Relaxed structures from a DFT study of As on B's site in Al7BN8 (Cm)

They can include metastable forms and reference structures, such as a clean host or a free molecule. Learned potentials proposed many of the starting structures, and made any amorphous part.

A periodic cell (Al105AsB14N120), relaxed in r2SCAN:
240
Lattice="9.7746 -9.1373 5.2844 -9.7746 -9.1373 -5.2844 4.8652 -9.1373 -10.5552" pbc="T T T"
N -1.521 -20.601 -13.593
Al -4.917 -16.665 -13.164
N -1.809 -16.609 -13.165
Al 0.003 -22.85 -13.143
Al 0.055 -13.681 -13.136
N 0.884 -21.38 -12.27
As -2.394 -18.283 -12.323
N 0.535 -18.333 -12.314
N -4.257 -15.207 -12.272
N 0.81 -15.217 -12.285
Al -2.423 -15.097 -12.244
N 2.987 -21.336 -10.663
N 2.972 -15.222 -10.677
N -1.919 -12.177 -10.679
Al 0.12 -21.329 -10.552
N 3.085 -18.281 -10.552
Al -4.925 -15.215 -10.555
Al -0.021 -12.18 -10.555
N 3.117 -24.372 -10.539
Al 0.027 -18.28 -10.523
N -1.774 -15.212 -10.526
Al 0.111 -15.22 -10.531
N 3.127 -12.181 -10.533
Al 4.874 -9.146 -10.547
N -1.885 -18.219 -10.442
Al 2.471 -10.694 -9.651
N 5.485 -25.911 -9.626
Al 2.47 -22.884 -9.649
N 5.489 -22.826 -9.632
N 0.604 -19.79 -9.634
Al 2.487 -19.782 -9.646
N 5.473 -19.821 -9.636
N 0.61 -16.765 -9.638
Al 2.49 -16.777 -9.648
N -4.306 -16.708 -9.622
N 5.465 -16.734 -9.636
Al -2.43 -16.642 -9.553
N -4.285 -13.728 -9.644
Al -2.407 -13.713 -9.631
N 0.602 -13.676 -9.634
Al 2.485 -13.67 -9.642
N 5.502 -13.724 -9.63
N 0.597 -10.686 -9.637
N 5.513 -10.642 -9.625
Al 4.927 -22.835 -7.861
Al 0.061 -19.814 -7.855
Al 4.933 -19.788 -7.858
Al 9.826 -19.807 -7.852
Al 4.932 -16.782 -7.855
Al 9.818 -16.751 -7.854
Al 0.068 -16.733 -7.853
Al -4.834 -13.694 -7.864
Al 0.062 -13.716 -7.854
Al 4.953 -13.715 -7.856
Al -4.823 -10.678 -7.866
Al 0.061 -10.652 -7.857
Al 4.902 -10.708 -7.874
N 3.013 -22.968 -7.807
N 7.912 -22.656 -7.796
N 7.906 -19.928 -7.797
N 3.018 -19.674 -7.805
N 3.017 -16.884 -7.803
N 7.903 -16.703 -7.8
N -1.854 -16.599 -7.756
N 7.875 -14.054 -7.75
N -1.853 -13.826 -7.796
N 3.034 -13.582 -7.797
N -6.739 -10.778 -7.844
N 3.013 -10.792 -7.804
N -1.853 -10.539 -7.799
N 2.979 -7.469 -7.815
B -7.32 -12.227 -7.055
N 0.64 -21.325 -6.996
Al 2.479 -21.32 -6.99
N 5.689 -21.315 -7.017
B 7.332 -21.297 -7.01
N 10.421 -21.315 -6.985
N 0.802 -18.275 -7.019
B 2.437 -18.273 -7.003
N 5.521 -18.289 -6.989
Al 7.361 -18.303 -6.972
N 10.583 -18.28 -7.008
N 5.668 -15.266 -7.009
B 7.326 -15.302 -7.014
N -4.075 -15.224 -7.01
B -2.438 -15.221 -6.971
N 0.654 -15.225 -6.989
Al 2.496 -15.232 -6.978
N 10.409 -15.236 -6.997
Al 7.396 -12.387 -7.03
N -4.239 -12.19 -7.002
Al -2.402 -12.184 -6.977
N 0.818 -12.185 -7.015
B 2.439 -12.187 -6.999
N 5.552 -12.183 -6.996
N -4.067 -9.135 -7.031
B -2.432 -9.135 -7.007
N 0.655 -9.138 -7.004
Al 2.489 -9.134 -6.984
N 5.453 -9.077 -6.981
N -6.809 -12.243 -5.589
N 2.964 -18.274 -5.411
N 12.747 -18.28 -5.387
N 7.846 -15.261 -5.371
N -1.912 -15.222 -5.386
N 2.975 -12.179 -5.401
N -1.88 -9.123 -5.423
N 2.952 -6.099 -5.414
N 3.121 -21.324 -5.27
Al 4.999 -21.318 -5.259
Al 0.117 -18.272 -5.258
Al 4.865 -18.282 -5.275
Al 9.877 -18.281 -5.256
Al -0.011 -15.227 -5.272
N 3.13 -15.234 -5.251
Al 5.006 -15.241 -5.255
Al 9.742 -15.24 -5.283
Al -4.917 -12.175 -5.269
N -1.733 -12.203 -5.266
Al 0.13 -12.196 -5.26
Al 4.875 -12.183 -5.283
N 8.005 -12.178 -5.282
Al -4.734 -9.147 -5.27
Al 0.003 -9.134 -5.287
Al 0.103 -6.088 -5.264
N 8.004 -18.288 -5.249
N -6.629 -9.165 -5.234
N 3.067 -9.133 -5.232
Al 4.913 -9.117 -5.183
Al -7.24 -10.775 -4.485
N 0.601 -19.822 -4.369
Al 2.484 -19.828 -4.383
N 5.49 -19.777 -4.359
Al 7.367 -19.77 -4.356
Al -2.398 -16.781 -4.362
N 5.483 -16.788 -4.354
Al 7.365 -16.8 -4.357
N 0.607 -16.728 -4.356
Al 2.489 -16.724 -4.364
N 10.363 -16.735 -4.362
Al 12.233 -16.723 -4.38
N -4.289 -13.683 -4.359
Al -2.406 -13.669 -4.358
N 0.624 -13.736 -4.358
Al 2.498 -13.741 -4.37
N 5.492 -13.679 -4.366
Al 7.375 -13.689 -4.37
N 10.362 -13.74 -4.357
N -4.164 -10.675 -4.443
Al -2.33 -10.687 -4.404
N 5.482 -10.676 -4.357
N 0.591 -10.64 -4.357
Al 2.465 -10.639 -4.356
Al -7.277 -7.617 -4.436
N -4.26 -7.584 -4.386
Al -2.38 -7.588 -4.388
N 0.58 -7.631 -4.353
Al 2.453 -7.633 -4.351
N 0.59 -4.544 -4.371
Al 2.47 -4.543 -4.393
Al 7.359 -10.731 -4.312
Al -4.723 -10.818 -2.69
Al 0.074 -16.771 -2.576
Al 9.832 -16.767 -2.583
Al 4.953 -16.745 -2.581
Al 0.081 -13.701 -2.584
Al 4.955 -13.716 -2.587
Al 9.826 -13.695 -2.58
Al 0.061 -10.676 -2.575
Al 4.942 -10.649 -2.569
Al -4.748 -7.591 -2.611
Al 0.044 -7.609 -2.573
Al 4.931 -7.615 -2.553
Al 0.059 -4.587 -2.591
N 3.024 -4.48 -2.58
N -1.843 -16.885 -2.52
N 7.918 -16.882 -2.52
N 3.037 -16.632 -2.515
N 3.039 -13.829 -2.529
N -1.823 -13.599 -2.522
N 7.912 -13.577 -2.521
N -1.849 -10.79 -2.53
N 7.915 -10.796 -2.496
N 3.03 -10.539 -2.522
N 3.02 -7.742 -2.515
N -1.883 -7.505 -2.522
N -1.857 -4.7 -2.525
N 0.799 -3.056 -1.766
N 0.666 -18.282 -1.708
Al 2.51 -18.291 -1.704
Al -2.393 -15.234 -1.712
N 0.828 -15.234 -1.738
B 2.457 -15.226 -1.729
N 5.542 -15.227 -1.726
Al 7.38 -15.231 -1.71
N 10.567 -15.228 -1.735
B 12.189 -15.228 -1.722
B -2.412 -12.232 -1.703
N 0.66 -12.188 -1.716
Al 2.498 -12.186 -1.706
N 5.698 -12.183 -1.736
B 7.331 -12.185 -1.706
Al -2.432 -9.166 -1.723
N 0.811 -9.14 -1.738
B 2.443 -9.135 -1.714
N 5.536 -9.135 -1.715
Al 7.377 -9.132 -1.69
B -2.432 -6.079 -1.713
N 0.642 -6.096 -1.72
Al 2.486 -6.089 -1.702
Al -2.377 -3.044 -1.705
N 2.988 -15.216 -0.147
N 7.852 -12.185 -0.113
N 2.974 -9.139 -0.126
Al 0.126 -15.226 0.013
Al 4.888 -15.224 -0.012
N 8.007 -15.223 0.019
Al 0.008 -12.19 0.003
N 3.133 -12.179 0.021
Al 5.009 -12.18 0.023
Al 9.752 -12.182 0.003
Al 0.11 -9.14 0.013
Al 4.874 -9.135 0.005
N 8.015 -9.135 0.031
Al 0.011 -6.083 0.006
N 3.126 -6.094 0.025
Al 5.002 -6.09 0.03
Al 0.143 -3.054 0.009
Al 2.502 -13.668 0.91
N 5.488 -13.731 0.923
Al 7.372 -13.74 0.916
Al 2.491 -10.688 0.911
N 5.494 -10.634 0.923
Al 7.376 -10.626 0.919
Al 2.488 -7.588 0.916
N 5.497 -7.642 0.923
Al 2.536 -4.571 0.933
Al 9.847 -10.651 2.696
N 7.929 -10.535 2.759
B 7.346 -9.14 3.56

A periodic cell (Al105AsB14N120, charge -4), relaxed in r2SCAN:
240
Lattice="9.7746 -9.1373 5.2844 -9.7746 -9.1373 -5.2844 4.8652 -9.1373 -10.5552" pbc="T T T"
N -1.422 -20.743 -13.666
N -1.42 -15.805 -13.668
Al -4.925 -16.67 -13.175
Al -0.058 -22.775 -13.139
Al -0.058 -13.775 -13.139
As -2.727 -18.27 -12.392
N 0.898 -21.351 -12.253
N 0.459 -18.274 -12.265
N -4.257 -15.21 -12.277
Al -2.4 -15.158 -12.284
N 0.898 -15.199 -12.253
N 3.025 -21.341 -10.661
N 3.026 -15.209 -10.662
N 3.11 -24.362 -10.559
Al -4.912 -15.227 -10.561
N -1.938 -12.152 -10.639
Al -0.042 -12.186 -10.573
N 3.111 -12.188 -10.559
Al 0.129 -21.326 -10.537
N 3.106 -18.275 -10.546
N -1.757 -15.225 -10.533
Al 0.13 -15.224 -10.537
Al 4.857 -9.138 -10.541
Al -0.014 -18.275 -10.406
N 0.576 -10.685 -9.655
Al 2.45 -10.708 -9.67
N 5.461 -25.899 -9.645
Al 2.482 -22.877 -9.648
N 5.502 -22.845 -9.622
N 0.685 -19.832 -9.636
Al 2.519 -19.788 -9.646
N 5.479 -19.817 -9.626
Al 2.519 -16.761 -9.646
N -4.309 -16.721 -9.632
Al -2.416 -16.681 -9.552
N 0.685 -16.717 -9.636
N 5.479 -16.733 -9.626
N -4.295 -13.725 -9.636
Al -2.408 -13.721 -9.637
N 0.598 -13.666 -9.636
Al 2.482 -13.673 -9.648
N 5.502 -13.705 -9.622
N 5.462 -10.651 -9.645
N -1.567 -18.275 -9.447
Al 4.945 -22.829 -7.85
Al -0.019 -19.802 -7.907
Al 9.813 -19.82 -7.86
Al -0.019 -16.748 -7.908
Al 9.813 -16.73 -7.86
Al 0.035 -13.718 -7.86
Al 4.946 -13.721 -7.851
Al 4.85 -10.743 -7.891
Al 0.078 -10.645 -7.86
N 3.017 -22.945 -7.806
N 7.901 -19.871 -7.792
Al 4.929 -19.774 -7.845
N 3.026 -19.662 -7.8
N 3.026 -16.887 -7.8
Al 4.93 -16.776 -7.845
N 7.901 -16.679 -7.791
N -1.874 -13.766 -7.793
Al -4.841 -13.668 -7.846
N 3.018 -13.604 -7.806
N 2.947 -10.863 -7.83
N -6.76 -10.758 -7.849
Al -4.844 -10.665 -7.847
N -1.847 -10.52 -7.791
N 2.947 -7.412 -7.83
N 7.829 -22.53 -7.7
N -1.919 -16.432 -7.686
N 7.83 -14.02 -7.7
N 0.624 -21.311 -7.004
Al 2.463 -21.304 -6.993
N 5.651 -21.282 -6.995
B 7.311 -21.28 -6.994
N 10.388 -21.35 -7.011
N 0.781 -18.275 -7.043
B 2.419 -18.275 -7.021
N 5.519 -18.275 -6.974
Al 7.359 -18.275 -6.965
N 10.563 -18.275 -7.016
N 5.651 -15.268 -6.995
B 7.312 -15.271 -6.994
N -4.117 -15.191 -6.991
B -2.454 -15.193 -6.957
N 0.624 -15.238 -7.004
Al 2.463 -15.245 -6.992
N 10.387 -15.2 -7.011
Al 7.375 -12.256 -6.999
B -7.339 -12.187 -7.035
N -4.264 -12.163 -6.963
Al -2.421 -12.153 -6.964
N 0.79 -12.194 -7.014
B 2.411 -12.186 -7.027
N 5.518 -12.202 -6.993
N -4.057 -9.137 -7.031
B -2.41 -9.137 -7.007
N 0.708 -9.137 -7.011
Al 2.589 -9.137 -6.982
N 5.03 -9.138 -7.033
N -6.857 -12.175 -5.576
N 2.949 -18.274 -5.418
N 12.724 -18.275 -5.39
N 7.837 -15.261 -5.355
N 2.96 -12.18 -5.407
N -1.824 -9.138 -5.431
N 2.959 -6.095 -5.407
N 3.106 -21.312 -5.265
Al 0.087 -18.274 -5.295
Al 4.851 -18.274 -5.263
Al 9.864 -18.275 -5.261
N -1.934 -15.185 -5.34
Al -0.039 -15.226 -5.286
N 3.107 -15.238 -5.265
Al 9.732 -15.227 -5.289
N -1.746 -12.188 -5.253
Al 0.115 -12.195 -5.26
Al 4.862 -12.185 -5.277
Al -4.717 -9.138 -5.264
Al 0.054 -9.137 -5.293
Al 0.115 -6.08 -5.26
Al 4.985 -21.31 -5.246
N 7.99 -18.275 -5.238
Al 4.985 -15.239 -5.246
N 8.017 -12.187 -5.249
Al -4.976 -12.126 -5.206
N -6.608 -9.137 -5.245
N 3.03 -9.137 -5.179
Al 4.907 -9.137 -5.204
N 0.577 -19.813 -4.377
Al 2.46 -19.818 -4.382
Al -2.411 -16.784 -4.401
N 0.577 -16.736 -4.376
Al 2.46 -16.731 -4.382
N 10.351 -16.727 -4.371
Al 12.225 -16.705 -4.385
N 0.609 -13.736 -4.372
Al 2.482 -13.735 -4.388
N 5.48 -13.687 -4.351
Al 7.367 -13.692 -4.353
N 10.372 -13.747 -4.351
Al -2.319 -10.667 -4.388
N -4.144 -10.647 -4.412
N -4.143 -7.629 -4.412
Al -2.318 -7.608 -4.388
N 0.609 -4.539 -4.372
Al 2.482 -4.539 -4.388
N 5.476 -19.768 -4.342
Al 7.359 -19.76 -4.337
N 5.476 -16.781 -4.342
Al 7.359 -16.791 -4.337
N -4.311 -13.661 -4.348
Al -2.435 -13.643 -4.34
Al -7.272 -10.659 -4.345
N 0.589 -10.651 -4.34
N 5.466 -10.691 -4.348
Al 7.359 -10.731 -4.267
Al 2.464 -10.65 -4.331
Al -7.272 -7.616 -4.344
N 0.589 -7.623 -4.34
Al 2.464 -7.625 -4.331
Al -4.734 -10.767 -2.655
Al -4.732 -7.508 -2.656
Al 0.046 -16.77 -2.594
Al 9.853 -16.767 -2.576
N 3.015 -16.654 -2.564
Al 4.93 -16.746 -2.563
N 3.021 -13.816 -2.568
Al 0.068 -13.692 -2.597
Al 4.934 -13.743 -2.562
Al 9.809 -13.694 -2.576
Al 0.059 -10.667 -2.558
Al 4.954 -10.669 -2.559
Al 0.059 -7.608 -2.558
Al 4.953 -7.604 -2.558
Al 0.068 -4.582 -2.598
N 3.021 -4.459 -2.568
N -1.873 -16.884 -2.539
N 7.928 -16.891 -2.507
N -1.831 -13.573 -2.52
N 7.9 -13.646 -2.509
N -1.85 -10.76 -2.508
N 3.033 -10.546 -2.493
N 3.033 -7.729 -2.493
N -1.849 -7.515 -2.508
N -1.831 -4.702 -2.52
N 7.855 -10.98 -2.401
Al 7.426 -9.137 -1.859
N 0.781 -15.231 -1.78
B 2.436 -15.225 -1.75
N 0.781 -3.044 -1.78
N 0.642 -18.275 -1.712
Al 2.494 -18.274 -1.689
Al 7.353 -15.259 -1.68
Al -2.411 -15.214 -1.728
N 5.511 -15.248 -1.678
N 10.564 -15.218 -1.73
B 12.186 -15.226 -1.742
B -2.408 -12.217 -1.687
N 0.662 -12.187 -1.715
Al 2.504 -12.206 -1.686
N 5.658 -12.22 -1.707
B 7.32 -12.219 -1.673
Al -2.473 -9.137 -1.697
N 0.827 -9.137 -1.728
B 2.456 -9.137 -1.699
N 5.558 -9.137 -1.744
B -2.408 -6.058 -1.687
N 0.662 -6.087 -1.716
Al 2.504 -6.068 -1.685
Al -2.411 -3.06 -1.728
N 2.917 -15.237 -0.292
N 7.84 -12.227 -0.056
N 2.985 -9.138 -0.12
Al 0.137 -15.226 -0.006
N 8.029 -15.224 0.032
Al 0.043 -12.206 0.017
Al 4.984 -12.213 0.043
Al 9.735 -12.186 -0.002
Al 0.122 -9.138 0.019
Al 4.894 -9.137 -0.021
N 7.988 -9.137 -0.039
Al 0.043 -6.069 0.017
Al 4.984 -6.062 0.043
Al 0.137 -3.049 -0.006
Al 4.798 -15.286 0.079
N 3.109 -12.221 0.056
N 3.109 -6.055 0.056
N 5.464 -13.751 0.937
Al 7.339 -13.769 0.944
Al 2.501 -10.702 0.926
N 5.48 -10.639 0.911
Al 7.364 -10.628 0.883
Al 2.501 -7.574 0.926
N 5.48 -7.635 0.911
Al 2.541 -13.779 0.976
Al 2.542 -4.497 0.975
Al 9.821 -10.642 2.69
N 7.902 -10.527 2.746
B 7.324 -9.137 3.548

A periodic cell (Al105AsB14N120, charge -3, atomic moments summing to 0.6 μB), relaxed in r2SCAN:
240
Lattice="9.7746 -9.1373 5.2844 -9.7746 -9.1373 -5.2844 4.8652 -9.1373 -10.5552" pbc="T T T"
N -1.503 -20.557 -13.541
N -1.504 -15.996 -13.539
Al -4.942 -16.668 -13.184
Al -0.015 -22.81 -13.127
Al -0.015 -13.739 -13.127
As -2.687 -18.27 -12.533
N 0.892 -21.358 -12.255
N 0.498 -18.275 -12.26
N -4.25 -15.219 -12.279
N 0.892 -15.191 -12.256
Al -2.397 -15.1 -12.268
N 3.021 -21.339 -10.663
N 3.021 -15.21 -10.663
N -1.931 -12.158 -10.652
N 3.11 -24.361 -10.552
Al -4.908 -15.229 -10.56
Al -0.036 -12.184 -10.566
N 3.11 -12.188 -10.552
Al 0.127 -21.323 -10.535
N 3.113 -18.275 -10.541
N -1.763 -15.224 -10.524
Al 0.127 -15.227 -10.535
Al 4.854 -9.138 -10.546
Al -0.01 -18.275 -10.415
N 0.578 -10.684 -9.65
Al 2.45 -10.705 -9.669
N 5.453 -25.898 -9.649
Al 2.48 -22.875 -9.646
N 5.499 -22.838 -9.625
N 0.682 -19.831 -9.629
Al 2.519 -19.786 -9.643
N 5.483 -19.817 -9.628
N -1.606 -18.275 -9.559
Al 2.518 -16.763 -9.643
N -4.297 -16.721 -9.633
N 0.682 -16.719 -9.629
N 5.483 -16.732 -9.628
N -4.29 -13.726 -9.638
Al -2.404 -13.719 -9.63
N 0.597 -13.667 -9.634
Al 2.48 -13.675 -9.646
N 5.499 -13.712 -9.625
N 5.453 -10.652 -9.649
Al -2.406 -16.671 -9.518
Al 4.942 -22.834 -7.853
Al 0.004 -19.807 -7.893
Al 9.818 -19.812 -7.859
Al 0.004 -16.742 -7.893
Al 9.818 -16.737 -7.859
Al -4.834 -13.675 -7.851
Al 0.042 -13.718 -7.857
Al 4.942 -13.716 -7.853
Al -4.836 -10.664 -7.854
Al 4.833 -10.744 -7.899
Al 0.074 -10.647 -7.859
N 3.019 -22.952 -7.805
N 7.906 -19.876 -7.795
Al 4.935 -19.777 -7.847
N 3.03 -19.665 -7.797
N 3.03 -16.885 -7.797
Al 4.935 -16.774 -7.847
N 7.905 -16.675 -7.795
N -1.866 -13.775 -7.789
N 3.02 -13.598 -7.805
N -6.752 -10.768 -7.843
N 2.947 -10.85 -7.823
N -1.847 -10.523 -7.796
N 2.947 -7.425 -7.823
N 7.858 -22.544 -7.732
N -1.902 -16.455 -7.673
N 7.858 -14.007 -7.732
N 0.632 -21.316 -6.995
Al 2.47 -21.308 -6.989
N 5.665 -21.292 -7.004
B 7.323 -21.28 -7.007
N 10.4 -21.332 -7.002
N 0.786 -18.275 -7.035
B 2.427 -18.275 -7.015
N 5.523 -18.275 -6.979
Al 7.362 -18.276 -6.968
N 10.568 -18.275 -7.014
N 5.665 -15.258 -7.004
B 7.323 -15.271 -7.007
N -4.106 -15.197 -6.992
N 0.632 -15.233 -6.996
Al 2.471 -15.242 -6.988
N 10.4 -15.217 -7.002
Al 7.378 -12.314 -6.985
B -7.328 -12.19 -7.021
N -4.251 -12.167 -6.979
Al -2.41 -12.156 -6.968
N 0.793 -12.192 -7.011
B 2.411 -12.186 -7.019
N 5.525 -12.193 -6.994
N -4.053 -9.137 -7.032
B -2.413 -9.137 -7.009
N 0.691 -9.137 -7.007
Al 2.556 -9.137 -6.98
N 5.114 -9.137 -7.032
B -2.445 -15.201 -6.948
N -6.836 -12.181 -5.54
N 2.954 -18.275 -5.413
N 12.722 -18.275 -5.391
N 7.843 -15.255 -5.368
N 2.964 -12.179 -5.404
N -1.837 -9.137 -5.428
N 2.963 -6.096 -5.404
N 3.115 -21.316 -5.263
Al 4.993 -21.312 -5.251
Al 0.095 -18.274 -5.284
Al 4.856 -18.275 -5.268
Al 9.867 -18.275 -5.259
N -1.932 -15.186 -5.337
Al -0.033 -15.224 -5.28
N 3.115 -15.234 -5.263
Al 4.993 -15.237 -5.25
Al 9.738 -15.229 -5.282
N -1.745 -12.187 -5.252
Al 0.117 -12.193 -5.257
Al 4.867 -12.183 -5.276
N -6.605 -9.137 -5.272
Al -4.721 -9.137 -5.265
Al 0.041 -9.137 -5.289
Al 0.117 -6.081 -5.257
N 7.995 -18.275 -5.243
N 8.011 -12.188 -5.241
Al -4.946 -12.131 -5.24
N 3.044 -9.137 -5.194
Al 4.917 -9.137 -5.2
N 0.585 -19.816 -4.372
Al 2.468 -19.823 -4.38
Al -2.405 -16.782 -4.387
N 0.585 -16.733 -4.371
Al 2.468 -16.726 -4.38
N 10.353 -16.729 -4.366
Al 12.224 -16.707 -4.384
N 0.614 -13.734 -4.367
Al 2.487 -13.735 -4.382
N 5.485 -13.685 -4.354
N -4.158 -10.656 -4.409
Al -2.327 -10.669 -4.386
Al -7.279 -10.642 -4.363
Al -7.279 -7.633 -4.364
N -4.158 -7.619 -4.409
Al -2.327 -7.606 -4.386
N 0.613 -4.541 -4.366
Al 2.487 -4.539 -4.382
N 5.481 -19.769 -4.348
Al 7.364 -19.761 -4.345
N 5.481 -16.781 -4.349
Al 7.364 -16.789 -4.345
N -4.313 -13.655 -4.345
Al 7.37 -13.694 -4.347
N 10.372 -13.745 -4.349
Al -2.428 -13.643 -4.338
N 5.477 -10.69 -4.349
N 0.593 -10.648 -4.343
Al 2.467 -10.646 -4.338
N 0.593 -7.626 -4.343
Al 2.467 -7.628 -4.338
Al 7.368 -10.742 -4.233
Al 0.057 -16.768 -2.589
Al 9.848 -16.765 -2.574
Al 4.939 -16.747 -2.57
N 3.023 -16.644 -2.558
N 3.029 -13.815 -2.558
Al 0.074 -13.693 -2.593
Al 4.941 -13.736 -2.567
Al 9.816 -13.694 -2.573
Al -4.721 -10.755 -2.639
Al 0.061 -10.667 -2.561
Al 4.955 -10.666 -2.56
Al 0.061 -7.607 -2.561
Al 4.955 -7.607 -2.559
Al -4.721 -7.521 -2.639
Al 0.074 -4.582 -2.593
N 3.029 -4.459 -2.558
N -1.863 -16.884 -2.531
N 7.928 -16.889 -2.512
N -1.829 -13.577 -2.518
N 7.908 -13.637 -2.505
N -1.848 -10.764 -2.51
N 3.037 -10.541 -2.502
N 3.037 -7.733 -2.501
N -1.849 -7.511 -2.51
N -1.829 -4.697 -2.518
N 7.873 -10.958 -2.389
N 0.795 -15.229 -1.768
Al 7.421 -9.138 -1.813
N 0.794 -3.046 -1.769
N 0.649 -18.275 -1.713
Al 2.5 -18.275 -1.702
Al 7.365 -15.256 -1.684
Al -2.399 -15.22 -1.722
B 2.447 -15.222 -1.736
N 5.524 -15.244 -1.695
N 10.567 -15.22 -1.727
B 12.186 -15.226 -1.735
B -2.407 -12.219 -1.686
N 0.664 -12.185 -1.716
Al 2.506 -12.197 -1.694
N 5.668 -12.215 -1.708
B 7.329 -12.211 -1.664
Al -2.457 -9.138 -1.694
N 0.83 -9.137 -1.73
B 2.458 -9.137 -1.705
N 5.558 -9.137 -1.737
B -2.407 -6.056 -1.686
N 0.664 -6.089 -1.716
Al 2.506 -6.077 -1.693
Al -2.399 -3.054 -1.721
N 2.939 -15.231 -0.255
N 7.843 -12.226 -0.053
N 2.989 -9.137 -0.122
Al 4.83 -15.28 0.043
Al 0.132 -15.223 -0.004
N 8.029 -15.225 0.032
Al 0.037 -12.199 0.013
N 3.116 -12.204 0.043
Al 4.991 -12.208 0.041
Al 9.741 -12.188 0.005
Al 0.125 -9.137 0.019
Al 4.896 -9.137 -0.015
N 7.994 -9.137 -0.015
Al 0.037 -6.076 0.013
N 3.116 -6.07 0.044
Al 4.991 -6.066 0.042
Al 0.133 -3.052 -0.004
N 5.461 -13.757 0.939
Al 7.346 -13.769 0.946
Al 2.527 -13.74 0.946
Al 2.503 -10.694 0.921
N 5.486 -10.64 0.915
Al 7.37 -10.629 0.897
Al 2.502 -7.581 0.921
N 5.486 -7.635 0.915
Al 2.527 -4.534 0.946
Al 9.831 -10.644 2.695
N 7.911 -10.528 2.753
B 7.33 -9.137 3.555
